Relaxed structures from a DFT study of an adlayer of CH3 on Pt(111)

They can include metastable forms and reference structures, such as a clean host or a free molecule. Learned potentials proposed many of the starting structures, and made any amorphous part.

A slab (C8H24Pt76), relaxed in rev-vdW-DF2 with the first 38 atoms held:
108
Lattice="12.1874 0 0 -6.0937 10.5546 0 0 0 22.5" pbc="T T F"
Pt 0 0 6
Pt 4.811 0.555 6
Pt 9.622 1.111 6
Pt 2.245 1.667 6
Pt 7.056 2.222 6
Pt -0.321 2.777 6
Pt 4.49 3.333 6
Pt 9.301 3.889 6
Pt 1.924 4.444 6
Pt 6.735 5 6
Pt -0.641 5.555 6
Pt 4.169 6.111 6
Pt -3.207 6.666 6
Pt 1.604 7.222 6
Pt 6.414 7.777 6
Pt -0.962 8.333 6
Pt 3.849 8.888 6
Pt -3.528 9.444 6
Pt 1.283 9.999 6
Pt 3.207 0.37 8.283
Pt 8.018 0.926 8.283
Pt 0.641 1.481 8.283
Pt 5.452 2.037 8.283
Pt 10.263 2.592 8.283
Pt 2.886 3.148 8.283
Pt 7.697 3.703 8.283
Pt 0.321 4.259 8.283
Pt 5.132 4.814 8.283
Pt -2.245 5.37 8.283
Pt 2.566 5.925 8.283
Pt 7.377 6.481 8.283
Pt 0 7.036 8.283
Pt 4.811 7.592 8.283
Pt -2.566 8.147 8.283
Pt 2.245 8.703 8.283
Pt -5.132 9.258 8.283
Pt -0.321 9.814 8.283
Pt 4.49 10.369 8.283
Pt 1.604 0.202 10.538
Pt 6.422 0.734 10.505
Pt 11.223 1.292 10.548
Pt 3.833 1.846 10.547
Pt 8.681 2.38 10.534
Pt 6.101 3.537 10.537
Pt -1.262 4.087 10.541
Pt 3.516 4.64 10.544
Pt 8.329 5.179 10.54
Pt 3.216 7.419 10.546
Pt -4.186 7.959 10.534
Pt 0.638 8.505 10.546
Pt -1.909 9.599 10.534
Pt 1.319 2.966 10.606
Pt 0.958 5.705 10.6
Pt 5.806 6.299 10.602
Pt -1.564 6.848 10.587
Pt 5.446 9.039 10.603
Pt 2.932 10.18 10.593
Pt 4.832 0.561 12.777
Pt 7.064 2.193 12.776
Pt -0.289 2.755 12.79
Pt 4.511 3.311 12.781
Pt 9.31 3.88 12.758
Pt 4.208 6.093 12.783
Pt -3.183 6.656 12.764
Pt 1.604 7.207 12.781
Pt -3.504 9.426 12.759
Pt 1.301 9.995 12.779
Pt 6.096 10.544 12.789
Pt 9.632 1.128 13.009
Pt 2.263 1.622 13.014
Pt 1.97 4.447 13.029
Pt 6.755 4.956 13.01
Pt -0.649 5.516 13.025
Pt 6.459 7.784 13.029
Pt -0.948 8.352 13.006
Pt 3.834 8.854 13.027
C 2.294 1.346 15.069
C 9.626 1.415 15.063
C 2.249 4.635 15.075
C 6.79 4.696 15.066
C -0.923 5.33 15.072
C 6.751 7.983 15.072
C -0.952 8.622 15.061
C 3.58 8.676 15.076
H 2.437 0.281 15.299
H 9.48 2.48 15.291
H 6.896 3.628 15.302
H 3.263 4.305 15.334
H -1.933 5.677 15.331
H 7.765 7.648 15.327
H 2.568 9.011 15.341
H -1.057 9.689 15.297
H -0.802 4.276 15.357
H 2.108 5.687 15.361
H 3.719 7.625 15.364
H 6.621 9.037 15.352
H 8.801 0.821 15.477
H 10.593 1.071 15.455
H 1.332 1.696 15.467
H 3.125 1.937 15.475
H 5.843 5.081 15.467
H 7.641 5.262 15.467
H -1.798 8.054 15.469
H 0 8.239 15.454
H 1.499 4.001 15.562
H -0.165 5.952 15.561
H 6 7.357 15.567
H 4.334 9.311 15.556

A slab (C8H24Pt76), relaxed in rev-vdW-DF2 with the first 38 atoms held:
108
Lattice="12.1874 0 0 -6.0937 10.5546 0 0 0 22.5" pbc="T T F"
Pt 0 0 6
Pt 4.811 0.555 6
Pt 9.622 1.111 6
Pt 2.245 1.667 6
Pt 7.056 2.222 6
Pt -0.321 2.777 6
Pt 4.49 3.333 6
Pt 9.301 3.889 6
Pt 1.924 4.444 6
Pt 6.735 5 6
Pt -0.641 5.555 6
Pt 4.169 6.111 6
Pt -3.207 6.666 6
Pt 1.604 7.222 6
Pt 6.414 7.777 6
Pt -0.962 8.333 6
Pt 3.849 8.888 6
Pt -3.528 9.444 6
Pt 1.283 9.999 6
Pt 3.207 0.37 8.283
Pt 8.018 0.926 8.283
Pt 0.641 1.481 8.283
Pt 5.452 2.037 8.283
Pt 10.263 2.592 8.283
Pt 2.886 3.148 8.283
Pt 7.697 3.703 8.283
Pt 0.321 4.259 8.283
Pt 5.132 4.814 8.283
Pt -2.245 5.37 8.283
Pt 2.566 5.925 8.283
Pt 7.377 6.481 8.283
Pt 0 7.036 8.283
Pt 4.811 7.592 8.283
Pt -2.566 8.147 8.283
Pt 2.245 8.703 8.283
Pt -5.132 9.258 8.283
Pt -0.321 9.814 8.283
Pt 4.49 10.369 8.283
Pt 1.602 0.203 10.547
Pt 6.397 0.739 10.531
Pt 8.675 2.379 10.535
Pt 6.093 3.533 10.539
Pt -1.264 4.083 10.543
Pt 3.52 4.627 10.546
Pt 8.319 5.173 10.544
Pt -1.586 6.831 10.537
Pt 3.223 7.415 10.543
Pt -4.184 7.968 10.538
Pt 0.655 8.509 10.508
Pt -1.914 9.641 10.548
Pt 11.223 1.296 10.55
Pt 3.84 1.823 10.609
Pt 1.325 2.963 10.601
Pt 0.959 5.701 10.592
Pt 5.806 6.297 10.604
Pt 5.446 9.039 10.6
Pt 2.934 10.186 10.588
Pt 7.068 2.198 12.767
Pt -0.3 2.776 12.789
Pt 4.5 3.304 12.791
Pt 9.316 3.887 12.768
Pt 4.205 6.093 12.784
Pt -3.197 6.657 12.766
Pt 1.601 7.211 12.773
Pt -0.951 8.32 12.788
Pt -3.497 9.421 12.78
Pt 1.306 9.985 12.762
Pt 6.091 10.537 12.784
Pt 4.848 0.533 13.018
Pt 9.631 1.129 13.012
Pt 2.228 1.623 13.034
Pt 1.965 4.455 13.028
Pt 6.752 4.953 13.017
Pt -0.652 5.547 13.013
Pt 6.451 7.78 13.032
Pt 3.834 8.853 13.027
C 5.122 0.47 15.072
C 1.983 1.415 15.082
C 9.623 1.414 15.065
C 2.23 4.667 15.074
C 6.79 4.677 15.071
C -0.909 5.612 15.069
C 6.732 7.971 15.077
C 3.57 8.669 15.076
H 6.126 0.088 15.301
H 9.497 2.48 15.296
H 6.909 3.61 15.303
H 2.147 5.728 15.343
H -1.909 6 15.303
H 7.753 7.658 15.334
H 2.553 8.987 15.339
H 2.063 0.354 15.352
H 0.994 1.802 15.366
H 3.223 4.285 15.351
H 3.721 7.62 15.364
H 6.58 9.02 15.363
H 8.787 0.834 15.479
H 10.582 1.053 15.462
H 5.009 1.492 15.459
H -0.797 4.591 15.459
H 5.838 5.047 15.477
H 7.634 5.25 15.476
H -0.139 6.277 15.482
H -1.735 10.357 15.491
H 2.777 1.994 15.567
H 1.442 4.084 15.564
H 5.995 7.327 15.569
H 4.314 9.312 15.561

A slab (C8H24Pt76), relaxed in rev-vdW-DF2 with the first 38 atoms held:
108
Lattice="12.1874 0 0 -6.0937 10.5546 0 0 0 22.5" pbc="T T F"
Pt 0 0 6
Pt 4.811 0.555 6
Pt 9.622 1.111 6
Pt 2.245 1.667 6
Pt 7.056 2.222 6
Pt -0.321 2.777 6
Pt 4.49 3.333 6
Pt 9.301 3.889 6
Pt 1.924 4.444 6
Pt 6.735 5 6
Pt -0.641 5.555 6
Pt 4.169 6.111 6
Pt -3.207 6.666 6
Pt 1.604 7.222 6
Pt 6.414 7.777 6
Pt -0.962 8.333 6
Pt 3.849 8.888 6
Pt -3.528 9.444 6
Pt 1.283 9.999 6
Pt 3.207 0.37 8.283
Pt 8.018 0.926 8.283
Pt 0.641 1.481 8.283
Pt 5.452 2.037 8.283
Pt 10.263 2.592 8.283
Pt 2.886 3.148 8.283
Pt 7.697 3.703 8.283
Pt 0.321 4.259 8.283
Pt 5.132 4.814 8.283
Pt -2.245 5.37 8.283
Pt 2.566 5.925 8.283
Pt 7.377 6.481 8.283
Pt 0 7.036 8.283
Pt 4.811 7.592 8.283
Pt -2.566 8.147 8.283
Pt 2.245 8.703 8.283
Pt -5.132 9.258 8.283
Pt -0.321 9.814 8.283
Pt 4.49 10.369 8.283
Pt 1.609 0.203 10.549
Pt 6.389 0.738 10.528
Pt 11.208 1.286 10.539
Pt 8.67 2.381 10.534
Pt 1.308 2.954 10.539
Pt 6.094 3.545 10.547
Pt -1.264 4.093 10.525
Pt 3.543 4.644 10.549
Pt 8.31 5.187 10.539
Pt 0.659 8.496 10.538
Pt 5.461 9.034 10.549
Pt -1.919 9.64 10.546
Pt 2.906 10.179 10.54
Pt 3.842 1.832 10.602
Pt 0.956 5.76 10.607
Pt -1.598 6.832 10.551
Pt 3.206 7.367 10.604
Pt -4.193 7.955 10.551
Pt 5.769 6.295 10.676
Pt 9.31 3.872 12.746
Pt 12.185 -0.001 12.777
Pt 7.052 2.203 12.765
Pt -0.33 2.77 12.765
Pt 4.485 3.316 12.793
Pt 1.914 4.442 12.785
Pt -3.206 6.668 12.792
Pt -0.99 8.333 12.78
Pt 3.851 8.87 12.797
Pt -3.522 9.441 12.789
Pt 1.289 10.005 12.757
Pt 4.828 0.547 13.015
Pt 9.622 1.101 12.998
Pt 2.217 1.665 13.018
Pt 6.781 4.964 13.029
Pt -0.656 5.524 13.014
Pt 1.566 7.27 13.027
Pt 6.416 7.799 13.044
Pt 4.158 6.068 13.053
C 7.157 4.643 15.05
C 5.069 0.477 15.072
C 9.616 1.124 15.068
C 1.996 1.754 15.077
C -0.829 5.317 15.069
C 3.955 5.802 15.101
C 1.412 7.705 15.053
C 6.576 8.157 15.083
H 8.187 4.295 15.209
H 6.085 0.136 15.315
H 0.993 2.128 15.324
H -1.621 4.595 15.306
H 3.05 5.216 15.312
H 0.448 8.19 15.26
H 2.234 8.375 15.341
H 6.325 9.205 15.304
H 9.854 0.114 15.429
H 8.617 1.429 15.41
H 10.374 1.841 15.413
H 6.457 3.875 15.41
H -4.578 7.949 15.392
H 2.132 0.74 15.476
H 4.905 1.489 15.466
H 2.763 2.435 15.47
H 0.134 4.957 15.456
H 4.833 5.273 15.479
H -1.076 6.303 15.485
H -1.769 10.331 15.474
H 7.005 5.598 15.566
H 1.481 6.751 15.587
H 3.87 6.798 15.552
H 5.873 7.487 15.589

A slab (C8H24Pt76), relaxed in rev-vdW-DF2 with the first 38 atoms held:
108
Lattice="12.1874 0 0 -6.0937 10.5546 0 0 0 22.5" pbc="T T F"
Pt 0 0 6
Pt 4.811 0.555 6
Pt 9.622 1.111 6
Pt 2.245 1.667 6
Pt 7.056 2.222 6
Pt -0.321 2.777 6
Pt 4.49 3.333 6
Pt 9.301 3.889 6
Pt 1.924 4.444 6
Pt 6.735 5 6
Pt -0.641 5.555 6
Pt 4.169 6.111 6
Pt -3.207 6.666 6
Pt 1.604 7.222 6
Pt 6.414 7.777 6
Pt -0.962 8.333 6
Pt 3.849 8.888 6
Pt -3.528 9.444 6
Pt 1.283 9.999 6
Pt 3.207 0.37 8.283
Pt 8.018 0.926 8.283
Pt 0.641 1.481 8.283
Pt 5.452 2.037 8.283
Pt 10.263 2.592 8.283
Pt 2.886 3.148 8.283
Pt 7.697 3.703 8.283
Pt 0.321 4.259 8.283
Pt 5.132 4.814 8.283
Pt -2.245 5.37 8.283
Pt 2.566 5.925 8.283
Pt 7.377 6.481 8.283
Pt 0 7.036 8.283
Pt 4.811 7.592 8.283
Pt -2.566 8.147 8.283
Pt 2.245 8.703 8.283
Pt -5.132 9.258 8.283
Pt -0.321 9.814 8.283
Pt 4.49 10.369 8.283
Pt 1.623 0.203 10.53
Pt 6.425 0.75 10.535
Pt 11.201 1.302 10.529
Pt 3.842 1.852 10.542
Pt 1.3 2.956 10.546
Pt -1.273 4.098 10.539
Pt 3.535 4.631 10.516
Pt 3.186 7.394 10.541
Pt 5.463 9.046 10.529
Pt -1.899 9.594 10.531
Pt 2.893 10.196 10.545
Pt 8.649 2.38 10.607
Pt 6.132 3.524 10.593
Pt 8.337 5.177 10.55
Pt 0.949 5.757 10.615
Pt 5.808 6.288 10.596
Pt -1.574 6.848 10.612
Pt -4.18 7.95 10.551
Pt 0.637 8.486 10.608
Pt 0.02 0.011 12.747
Pt 4.807 0.549 12.755
Pt -0.304 2.769 12.77
Pt 4.504 3.341 12.786
Pt 9.299 3.869 12.781
Pt 1.936 4.444 12.803
Pt 4.203 6.088 12.787
Pt -3.189 6.661 12.795
Pt 3.853 8.885 12.765
Pt -3.525 9.442 12.765
Pt 1.292 9.968 12.782
Pt 9.658 1.1 13.012
Pt 2.258 1.663 12.999
Pt 7.032 2.16 13.027
Pt 6.773 4.996 13.033
Pt 1.645 7.212 13.047
Pt 6.404 7.818 13.003
Pt -0.982 8.346 13.047
Pt -0.641 5.513 13.051
C 6.296 8.193 15.042
C 9.938 1.04 15.064
C 2.244 1.631 15.069
C 6.712 1.834 15.055
C 7.018 5.035 15.091
C -0.775 5.162 15.091
C 2.036 7.286 15.082
C -1.226 8.666 15.081
H 5.878 9.191 15.23
H 10.961 0.713 15.295
H 6.574 0.762 15.252
H -1.653 4.537 15.306
H 3.034 6.874 15.287
H -1.472 9.719 15.275
H 2.198 0.584 15.4
H 3.163 2.11 15.432
H 1.36 2.183 15.418
H 5.818 2.392 15.364
H 7.664 4.205 15.39
H 0.139 4.645 15.416
H 7.479 5.983 15.383
H -2.048 8.026 15.433
H 7.315 8.136 15.45
H 1.996 8.336 15.406
H 9.208 0.335 15.484
H 9.778 2.052 15.459
H 6.019 4.931 15.538
H 5.648 7.426 15.486
H 7.599 2.198 15.585
H -0.875 6.133 15.589
H 1.271 6.687 15.588
H -0.284 8.401 15.575

A slab (C10H30Pt76), relaxed in rev-vdW-DF2 with the first 38 atoms held:
116
Lattice="12.1874 0 0 -6.0937 10.5546 0 0 0 22.5" pbc="T T F"
Pt 0 0 6
Pt 4.811 0.555 6
Pt 9.622 1.111 6
Pt 2.245 1.667 6
Pt 7.056 2.222 6
Pt -0.321 2.777 6
Pt 4.49 3.333 6
Pt 9.301 3.889 6
Pt 1.924 4.444 6
Pt 6.735 5 6
Pt -0.641 5.555 6
Pt 4.169 6.111 6
Pt -3.207 6.666 6
Pt 1.604 7.222 6
Pt 6.414 7.777 6
Pt -0.962 8.333 6
Pt 3.849 8.888 6
Pt -3.528 9.444 6
Pt 1.283 9.999 6
Pt 3.207 0.37 8.283
Pt 8.018 0.926 8.283
Pt 0.641 1.481 8.283
Pt 5.452 2.037 8.283
Pt 10.263 2.592 8.283
Pt 2.886 3.148 8.283
Pt 7.697 3.703 8.283
Pt 0.321 4.259 8.283
Pt 5.132 4.814 8.283
Pt -2.245 5.37 8.283
Pt 2.566 5.925 8.283
Pt 7.377 6.481 8.283
Pt 0 7.036 8.283
Pt 4.811 7.592 8.283
Pt -2.566 8.147 8.283
Pt 2.245 8.703 8.283
Pt -5.132 9.258 8.283
Pt -0.321 9.814 8.283
Pt 4.49 10.369 8.283
Pt 6.41 0.732 10.535
Pt 11.227 1.292 10.481
Pt 8.666 2.427 10.515
Pt 1.303 2.942 10.516
Pt 0.962 5.742 10.535
Pt -4.157 7.958 10.534
Pt 5.433 9.061 10.515
Pt 1.656 0.179 10.566
Pt 3.845 1.865 10.589
Pt 6.086 3.549 10.595
Pt -1.303 4.112 10.567
Pt 3.564 4.619 10.595
Pt 8.332 5.167 10.589
Pt 5.752 6.267 10.598
Pt -1.562 6.85 10.596
Pt 3.228 7.401 10.586
Pt 0.621 8.548 10.594
Pt -1.938 9.589 10.598
Pt 2.863 10.141 10.569
Pt 0.01 0.003 12.725
Pt 9.632 1.097 12.729
Pt 7.071 2.231 12.74
Pt -0.327 2.77 12.727
Pt 1.936 4.424 12.742
Pt 6.407 7.774 12.741
Pt 4.783 0.525 12.77
Pt -3.166 6.649 12.77
Pt 1.598 7.254 12.765
Pt 2.201 1.682 13.01
Pt 4.542 3.279 13.04
Pt 9.313 3.833 13.011
Pt 6.757 5.058 13.04
Pt -0.599 5.517 13.017
Pt 4.107 6.09 13.041
Pt -0.958 8.328 13.038
Pt 3.892 8.91 13.006
Pt -3.57 9.421 13.021
Pt 1.294 10.043 13.015
C 1.817 1.921 15.038
C 4.877 2.85 15.047
C 9.308 3.382 15.04
C -0.251 5.268 15.048
C 6.972 5.565 15.045
C 3.57 6.026 15.049
C 4.294 9.136 15.033
C 1.348 10.471 15.046
C -0.952 8.33 15.105
C -3.955 9.254 15.053
H 6.525 0.452 15.327
H 8.32 0.531 15.276
H 0.79 1.6 15.262
H 4.488 1.853 15.282
H 10.105 2.659 15.263
H 5.954 2.87 15.257
H 1.946 2.975 15.315
H 8.334 2.958 15.319
H -0.157 4.201 15.283
H 3.066 5.077 15.268
H 8.03 5.738 15.273
H 0.67 5.796 15.327
H 6.409 6.481 15.259
H 2.885 6.851 15.275
H -3.959 8.193 15.336
H 5.149 8.505 15.31
H -4.927 9.707 15.286
H 4.522 10.188 15.253
H -1.782 7.707 15.455
H 0.004 7.923 15.45
H -1.075 9.362 15.452
H 2.533 1.296 15.583
H 4.359 3.614 15.641
H 9.486 4.316 15.583
H 6.584 4.729 15.641
H -1.109 5.7 15.576
H 4.488 6.118 15.642
H 3.398 8.823 15.58
H 1.405 9.513 15.575
H -3.153 9.784 15.579

A slab (C10H30Pt76), relaxed in rev-vdW-DF2 with the first 38 atoms held:
116
Lattice="12.1874 0 0 -6.0937 10.5546 0 0 0 22.5" pbc="T T F"
Pt 0 0 6
Pt 4.811 0.555 6
Pt 9.622 1.111 6
Pt 2.245 1.667 6
Pt 7.056 2.222 6
Pt -0.321 2.777 6
Pt 4.49 3.333 6
Pt 9.301 3.889 6
Pt 1.924 4.444 6
Pt 6.735 5 6
Pt -0.641 5.555 6
Pt 4.169 6.111 6
Pt -3.207 6.666 6
Pt 1.604 7.222 6
Pt 6.414 7.777 6
Pt -0.962 8.333 6
Pt 3.849 8.888 6
Pt -3.528 9.444 6
Pt 1.283 9.999 6
Pt 3.207 0.37 8.283
Pt 8.018 0.926 8.283
Pt 0.641 1.481 8.283
Pt 5.452 2.037 8.283
Pt 10.263 2.592 8.283
Pt 2.886 3.148 8.283
Pt 7.697 3.703 8.283
Pt 0.321 4.259 8.283
Pt 5.132 4.814 8.283
Pt -2.245 5.37 8.283
Pt 2.566 5.925 8.283
Pt 7.377 6.481 8.283
Pt 0 7.036 8.283
Pt 4.811 7.592 8.283
Pt -2.566 8.147 8.283
Pt 2.245 8.703 8.283
Pt -5.132 9.258 8.283
Pt -0.321 9.814 8.283
Pt 4.49 10.369 8.283
Pt 1.605 0.215 10.519
Pt 6.429 0.722 10.527
Pt 11.208 1.284 10.526
Pt 8.674 2.364 10.521
Pt -1.26 4.087 10.518
Pt 8.321 5.171 10.512
Pt -4.197 7.965 10.514
Pt -1.906 9.604 10.519
Pt 3.839 1.873 10.584
Pt 1.33 2.979 10.602
Pt 6.076 3.544 10.571
Pt 3.536 4.613 10.611
Pt 0.969 5.716 10.598
Pt 5.793 6.3 10.606
Pt -1.551 6.849 10.561
Pt 3.202 7.404 10.553
Pt 0.643 8.535 10.608
Pt 5.416 9.038 10.579
Pt 2.889 10.163 10.662
Pt 4.791 0.547 12.741
Pt 7.072 2.223 12.736
Pt -0.286 2.768 12.748
Pt 9.31 3.866 12.724
Pt -3.191 6.656 12.709
Pt -3.521 9.442 12.727
Pt 6.074 10.532 12.745
Pt 4.207 6.082 12.795
Pt 1.576 7.227 12.792
Pt 9.66 1.124 13.007
Pt 2.213 1.626 13.02
Pt 4.524 3.284 13.043
Pt 6.791 4.994 13.004
Pt -0.671 5.503 13.005
Pt 6.458 7.801 13.006
Pt -0.999 8.321 13.008
Pt 3.822 8.835 13.046
Pt 1.254 10.04 13.04
Pt 1.957 4.474 13.056
C 1.92 1.259 15.043
C 9.974 1.491 15.03
C 7.202 4.972 15.037
C -1.024 5.178 15.028
C 6.818 8.134 15.025
C -1.389 8.353 15.044
C 4.838 2.946 15.068
C 2.073 4.888 15.085
C 3.714 8.43 15.079
C 0.936 10.42 15.059
H 6.007 0.229 15.216
H 0.917 0.844 15.219
H 10.999 1.845 15.209
H 5.838 2.524 15.225
H -4.306 7.981 15.247
H 7.496 3.957 15.337
H -0.744 4.15 15.29
H -2.086 5.335 15.253
H 8.011 5.677 15.264
H 1.698 5.9 15.281
H 4.09 7.419 15.282
H -2.179 7.631 15.282
H 6.535 9.162 15.286
H -1.703 9.362 15.339
H 2.675 0.536 15.384
H 7.742 0.618 15.405
H 4.081 2.252 15.439
H 9.263 2.26 15.367
H 3.113 4.817 15.413
H 2.673 8.499 15.406
H 9.81 0.548 15.563
H 2.023 2.212 15.573
H 4.765 3.909 15.583
H 1.448 4.15 15.604
H 6.288 5.277 15.56
H -0.407 5.894 15.581
H 6.204 7.418 15.582
H -0.462 8.073 15.56
H 4.336 9.171 15.596
H 1.075 9.479 15.602

A slab (C10H30Pt76), relaxed in rev-vdW-DF2 with the first 38 atoms held:
116
Lattice="12.1874 0 0 -6.0937 10.5546 0 0 0 22.5" pbc="T T F"
Pt 0 0 6
Pt 4.811 0.555 6
Pt 9.622 1.111 6
Pt 2.245 1.667 6
Pt 7.056 2.222 6
Pt -0.321 2.777 6
Pt 4.49 3.333 6
Pt 9.301 3.889 6
Pt 1.924 4.444 6
Pt 6.735 5 6
Pt -0.641 5.555 6
Pt 4.169 6.111 6
Pt -3.207 6.666 6
Pt 1.604 7.222 6
Pt 6.414 7.777 6
Pt -0.962 8.333 6
Pt 3.849 8.888 6
Pt -3.528 9.444 6
Pt 1.283 9.999 6
Pt 3.207 0.37 8.283
Pt 8.018 0.926 8.283
Pt 0.641 1.481 8.283
Pt 5.452 2.037 8.283
Pt 10.263 2.592 8.283
Pt 2.886 3.148 8.283
Pt 7.697 3.703 8.283
Pt 0.321 4.259 8.283
Pt 5.132 4.814 8.283
Pt -2.245 5.37 8.283
Pt 2.566 5.925 8.283
Pt 7.377 6.481 8.283
Pt 0 7.036 8.283
Pt 4.811 7.592 8.283
Pt -2.566 8.147 8.283
Pt 2.245 8.703 8.283
Pt -5.132 9.258 8.283
Pt -0.321 9.814 8.283
Pt 4.49 10.369 8.283
Pt 11.239 1.262 10.513
Pt 8.672 2.424 10.518
Pt 1.303 2.946 10.511
Pt 6.104 3.536 10.527
Pt 3.558 4.657 10.52
Pt 0.941 5.746 10.519
Pt 3.228 7.391 10.525
Pt 2.862 10.161 10.518
Pt 1.593 0.193 10.607
Pt 6.402 0.713 10.585
Pt 3.839 1.816 10.573
Pt -1.306 4.112 10.56
Pt 8.326 5.167 10.609
Pt -1.585 6.861 10.596
Pt -4.162 7.95 10.556
Pt 0.604 8.542 10.602
Pt 5.504 9.051 10.578
Pt -1.912 9.636 10.606
Pt 5.795 6.3 10.662
Pt 9.621 1.101 12.726
Pt 7.071 2.201 12.74
Pt -0.321 2.783 12.709
Pt 4.487 3.338 12.737
Pt 1.942 4.45 12.722
Pt 1.593 7.243 12.747
Pt 3.884 8.87 12.746
Pt -3.193 6.628 12.793
Pt -3.517 9.476 12.794
Pt 12.15 0.016 13.007
Pt 4.835 0.598 13.044
Pt 2.221 1.709 13
Pt 9.329 3.845 13.005
Pt 6.719 4.946 13.042
Pt -0.584 5.543 13.003
Pt 4.138 6.127 13.008
Pt 6.473 7.769 13.044
Pt 1.335 9.98 13.017
Pt -1.002 8.338 13.056
C 11.702 0.167 15.03
C 2.05 2.086 15.033
C 9.508 3.482 15.039
C -0.125 5.392 15.024
C 3.671 6.219 15.032
C 1.812 9.91 15.037
C 4.978 1.041 15.067
C 6.571 4.499 15.067
C 6.883 7.88 15.076
C -1.386 8.232 15.091
H 4.859 2.12 15.224
H 6.714 3.423 15.228
H 2.828 6.903 15.208
H 2.676 9.252 15.209
H 11.328 1.173 15.257
H 1.039 2.444 15.261
H 8.774 2.724 15.339
H 2.789 2.842 15.328
H -1.666 3.133 15.269
H 0.246 4.386 15.25
H 0.644 6.131 15.283
H -2.103 7.426 15.293
H -4.59 8.69 15.273
H 4.844 9.98 15.295
H 8.152 0.371 15.378
H 5.953 0.719 15.439
H 5.586 4.798 15.431
H 3.396 5.212 15.379
H 7.31 6.931 15.411
H -1.801 9.182 15.434
H 4.172 0.509 15.582
H 2.236 1.142 15.558
H 9.316 4.429 15.558
H 7.36 5.051 15.59
H -1.048 5.592 15.578
H 4.559 6.585 15.559
H -0.434 8.019 15.594
H 5.936 8.085 15.59
H 0.939 9.518 15.57
H -5.653 10.526 15.58

A slab (C10H30Pt76), relaxed in rev-vdW-DF2 with the first 38 atoms held:
116
Lattice="12.1874 0 0 -6.0937 10.5546 0 0 0 22.5" pbc="T T F"
Pt 0 0 6
Pt 4.811 0.555 6
Pt 9.622 1.111 6
Pt 2.245 1.667 6
Pt 7.056 2.222 6
Pt -0.321 2.777 6
Pt 4.49 3.333 6
Pt 9.301 3.889 6
Pt 1.924 4.444 6
Pt 6.735 5 6
Pt -0.641 5.555 6
Pt 4.169 6.111 6
Pt -3.207 6.666 6
Pt 1.604 7.222 6
Pt 6.414 7.777 6
Pt -0.962 8.333 6
Pt 3.849 8.888 6
Pt -3.528 9.444 6
Pt 1.283 9.999 6
Pt 3.207 0.37 8.283
Pt 8.018 0.926 8.283
Pt 0.641 1.481 8.283
Pt 5.452 2.037 8.283
Pt 10.263 2.592 8.283
Pt 2.886 3.148 8.283
Pt 7.697 3.703 8.283
Pt 0.321 4.259 8.283
Pt 5.132 4.814 8.283
Pt -2.245 5.37 8.283
Pt 2.566 5.925 8.283
Pt 7.377 6.481 8.283
Pt 0 7.036 8.283
Pt 4.811 7.592 8.283
Pt -2.566 8.147 8.283
Pt 2.245 8.703 8.283
Pt -5.132 9.258 8.283
Pt -0.321 9.814 8.283
Pt 4.49 10.369 8.283
Pt 1.631 0.175 10.527
Pt 11.249 1.325 10.506
Pt 3.861 1.866 10.544
Pt 8.635 2.402 10.507
Pt 8.321 5.187 10.517
Pt -1.563 6.821 10.529
Pt -4.162 7.976 10.515
Pt 0.656 8.48 10.532
Pt 5.42 9.053 10.521
Pt 2.884 10.145 10.518
Pt 6.385 0.759 10.576
Pt 1.286 3.002 10.595
Pt 6.113 3.525 10.607
Pt -1.225 4.082 10.577
Pt 3.505 4.662 10.605
Pt 5.744 6.254 10.575
Pt -1.929 9.65 10.583
Pt 0.99 5.739 10.712
Pt 3.2 7.395 10.676
Pt 9.62 1.106 12.697
Pt 9.329 3.877 12.718
Pt -3.192 6.671 12.73
Pt 6.406 7.763 12.739
Pt 1.259 10.006 12.745
Pt -6.069 10.548 12.724
Pt 2.24 1.661 12.766
Pt 4.513 3.347 12.786
Pt -0.982 8.354 12.759
Pt 4.784 0.582 13.018
Pt 7.103 2.205 13.003
Pt -0.34 2.726 13.009
Pt 6.799 5.005 13.005
Pt -0.671 5.55 13.05
Pt 3.873 8.942 13.006
Pt -3.558 9.408 12.987
Pt 1.94 4.407 13.101
Pt 4.178 6.128 13.054
Pt 1.567 7.272 13.082
C 7.527 1.993 15.025
C -0.599 2.28 15.024
C 7.268 5.165 15.022
C -3.851 9.145 15.024
C 4.141 9.463 15.007
C 4.614 0.766 15.074
C 2.213 3.987 15.115
C -1.125 5.614 15.073
C 4.37 6.213 15.112
C 1.214 7.729 15.082
H 10.591 1.857 15.2
H 8.532 2.378 15.241
H 8.243 4.704 15.22
H 0.165 8.016 15.228
H -4.572 8.337 15.211
H 5.183 9.762 15.195
H 7.461 0.932 15.302
H 0.16 1.544 15.327
H 3.264 3.737 15.303
H -1.873 4.847 15.307
H 7.295 6.222 15.314
H -1.524 6.604 15.333
H 3.473 10.296 15.265
H 3.563 0.687 15.362
H 5.002 1.742 15.38
H 1.59 3.141 15.408
H 5.189 6.892 15.369
H 1.858 8.557 15.392
H -4.244 10.085 15.438
H 4.585 5.208 15.483
H 3.426 6.573 15.528
H -2.881 8.896 15.475
H -0.889 10.509 15.527
H 6.783 2.576 15.578
H -0.482 3.211 15.586
H 6.486 4.636 15.578
H -0.197 5.417 15.621
H 3.898 8.58 15.605
H 1.936 4.887 15.68
H 1.43 6.827 15.668
